Relaxed point defects in GaAl3AsSb3 (Pmn21)

Each is one defect in a periodic cell, named by the atoms that it adds and removes. Nearby atoms may have rearranged, and its site needn't be the most stable one. Unless it was free, the lattice is the bulk crystal's, which may come from another functional.

One interstitial H atom (Al18As6Ga6HSb18, charge +1), loosely relaxed in r2SCAN+rVV10:
49
Lattice="0 7.3482 -6.9984 8.4892 0 -6.9984 -8.4892 -7.3482 -6.9984" pbc="T T T"
As -0.003 1.232 -18.449
Al 2.03 2.363 -17.694
Al 0.035 -1.064 -17.578
Sb 2.12 2.059 -15.016
As -4.222 -1.279 -14.919
Sb 0.057 -1.178 -14.903
H 2.676 3.682 -14.601
Al -2.197 -2.382 -14.076
Al 2.255 -2.434 -14.054
Al -4.26 1.026 -14.082
Al 4.323 0.931 -14.037
Al 6.287 4.943 -14.041
Ga -0.016 -6.107 -13.917
Ga -0.098 1.243 -13.819
Sb -4.228 -6.162 -11.398
Sb -6.35 -2.433 -11.413
Sb -2.079 -2.43 -11.416
Sb 2.142 -2.425 -11.382
Sb -4.209 1.152 -11.42
Sb 4.262 1.175 -11.394
As 0.003 1.256 -11.378
Sb 2.143 4.926 -11.375
Sb 6.406 4.921 -11.39
Al -6.458 -4.954 -10.57
Al -1.99 -4.958 -10.589
Al 0.02 -1.069 -10.578
Al 2.036 2.384 -10.579
Al 6.499 2.392 -10.575
Al -2.017 2.397 -10.549
Ga -4.215 -1.288 -10.401
Ga 4.28 -1.264 -10.392
Ga 4.287 6.095 -10.385
Sb -2.147 -4.958 -7.926
Sb -6.363 -4.948 -7.906
As -4.201 -1.339 -7.926
Sb -0.015 -1.199 -7.918
As 4.331 -1.194 -7.922
Sb -2.153 2.414 -7.895
Sb 2.128 2.413 -7.915
Sb 6.382 2.449 -7.922
Sb 0.02 6.143 -7.905
Al 4.27 1.115 -7.063
Al 2.245 4.937 -7.076
Al -2.209 -2.458 -7.047
Al 2.272 -2.071 -6.972
Ga -0.01 1.26 -6.887
Sb -2.082 -2.433 -4.396
As 0.019 1.248 -4.419
Al 0.018 -1.055 -3.563

One interstitial H atom (Al18As6Ga6HSb18, charge -1), loosely relaxed in r2SCAN+rVV10:
49
Lattice="0 7.3482 -6.9984 8.4892 0 -6.9984 -8.4892 -7.3482 -6.9984" pbc="T T T"
As 0.001 1.257 -18.37
Al 0.012 -1.047 -17.458
Al 2.009 2.424 -17.527
As -4.246 -1.354 -14.897
Sb 2.09 2.419 -14.858
Sb 0.176 -1.347 -14.808
Al -2.166 -2.405 -14.082
Al -4.272 0.979 -14.122
Al 4.219 1.089 -14.046
Al 6.246 4.943 -14.024
Al 2.679 -2.622 -13.877
Ga -0.004 1.129 -13.878
Ga -0.021 -6.108 -13.848
Sb -4.26 1.245 -11.454
Sb -4.253 -6.163 -11.37
Sb -6.396 -2.405 -11.415
Sb -2.11 -2.406 -11.415
Sb 4.235 1.163 -11.37
As -0.028 1.255 -11.386
Sb 2.098 4.929 -11.389
Sb 6.4 4.937 -11.362
Sb 2.068 -2.378 -11.303
Al -6.486 -4.93 -10.574
Al -2.019 -4.931 -10.558
Al 1.996 2.391 -10.56
Ga -4.25 -1.205 -10.484
Al -0.047 -1.033 -10.451
Al -2.029 2.422 -10.546
Al 6.464 2.395 -10.542
Ga 4.242 6.071 -10.37
Ga 4.233 -1.281 -10.303
As -4.25 -1.136 -8.038
Sb -6.381 -5.003 -7.926
Sb -2.128 -5.032 -7.913
Sb -2.146 2.427 -7.88
Sb 2.079 2.354 -7.892
Sb 6.339 2.389 -7.876
Sb -0.011 6.152 -7.869
Sb -0.205 -1.317 -7.802
As 4.207 -1.281 -7.837
Al 2.122 -2.38 -7.064
Al 2.197 4.885 -7.067
Al 4.21 1.041 -7.036
Al -2.672 -2.62 -6.904
Ga -0.062 1.159 -6.893
H -4.265 -3.287 -6.279
As -0.01 1.276 -4.415
Sb -2.101 -2.383 -4.326
Al 0.016 -1.019 -3.533

One interstitial H atom (Al18As6Ga6HSb18, atomic moments summing to 0.4 μB), loosely relaxed in r2SCAN+rVV10:
49
Lattice="0 7.3482 -6.9984 8.4892 0 -6.9984 -8.4892 -7.3482 -6.9984" pbc="T T T"
As -0.016 1.255 -18.463
Al 2.019 2.361 -17.679
Al 0.041 -1.03 -17.548
Sb 2.074 1.815 -15.122
As -4.219 -1.28 -14.91
Sb 0.015 -1.258 -14.884
H 2.559 3.659 -14.472
Al -2.221 -2.432 -14.065
Al 4.305 0.939 -14.064
Al -4.247 1.028 -14.081
Al 2.272 -2.417 -14.048
Al 6.288 4.962 -14.047
Ga -0.026 -6.088 -13.924
Ga -0.082 1.163 -13.838
Sb -4.236 -6.147 -11.398
Sb -6.35 -2.407 -11.402
Sb -2.08 -2.414 -11.408
Sb 2.151 -2.415 -11.376
Sb -4.21 1.167 -11.424
Sb 4.256 1.203 -11.418
As 0.009 1.266 -11.389
Sb 2.136 4.975 -11.376
Sb 6.412 4.951 -11.392
Al -6.464 -4.934 -10.567
Al -1.995 -4.943 -10.584
Al 0.026 -1.055 -10.564
Al -2.012 2.409 -10.553
Al 2.033 2.429 -10.595
Al 6.486 2.415 -10.589
Ga -4.21 -1.268 -10.375
Ga 4.288 -1.234 -10.398
Ga 4.279 6.104 -10.377
Sb -2.117 -4.985 -7.923
Sb -6.354 -4.939 -7.9
As -4.155 -1.352 -7.901
Sb 0.029 -1.209 -7.907
As 4.356 -1.164 -7.931
Sb -2.154 2.427 -7.896
Sb 2.128 2.425 -7.922
Sb 6.359 2.429 -7.94
Sb 0.023 6.158 -7.899
Al -2.157 -2.477 -7.056
Al 4.264 1.113 -7.069
Al 2.245 4.947 -7.071
Al 2.339 -2.156 -7
Ga -0.013 1.25 -6.907
Sb -2.076 -2.415 -4.399
As 0.011 1.271 -4.427
Al 0.016 -1.029 -3.552
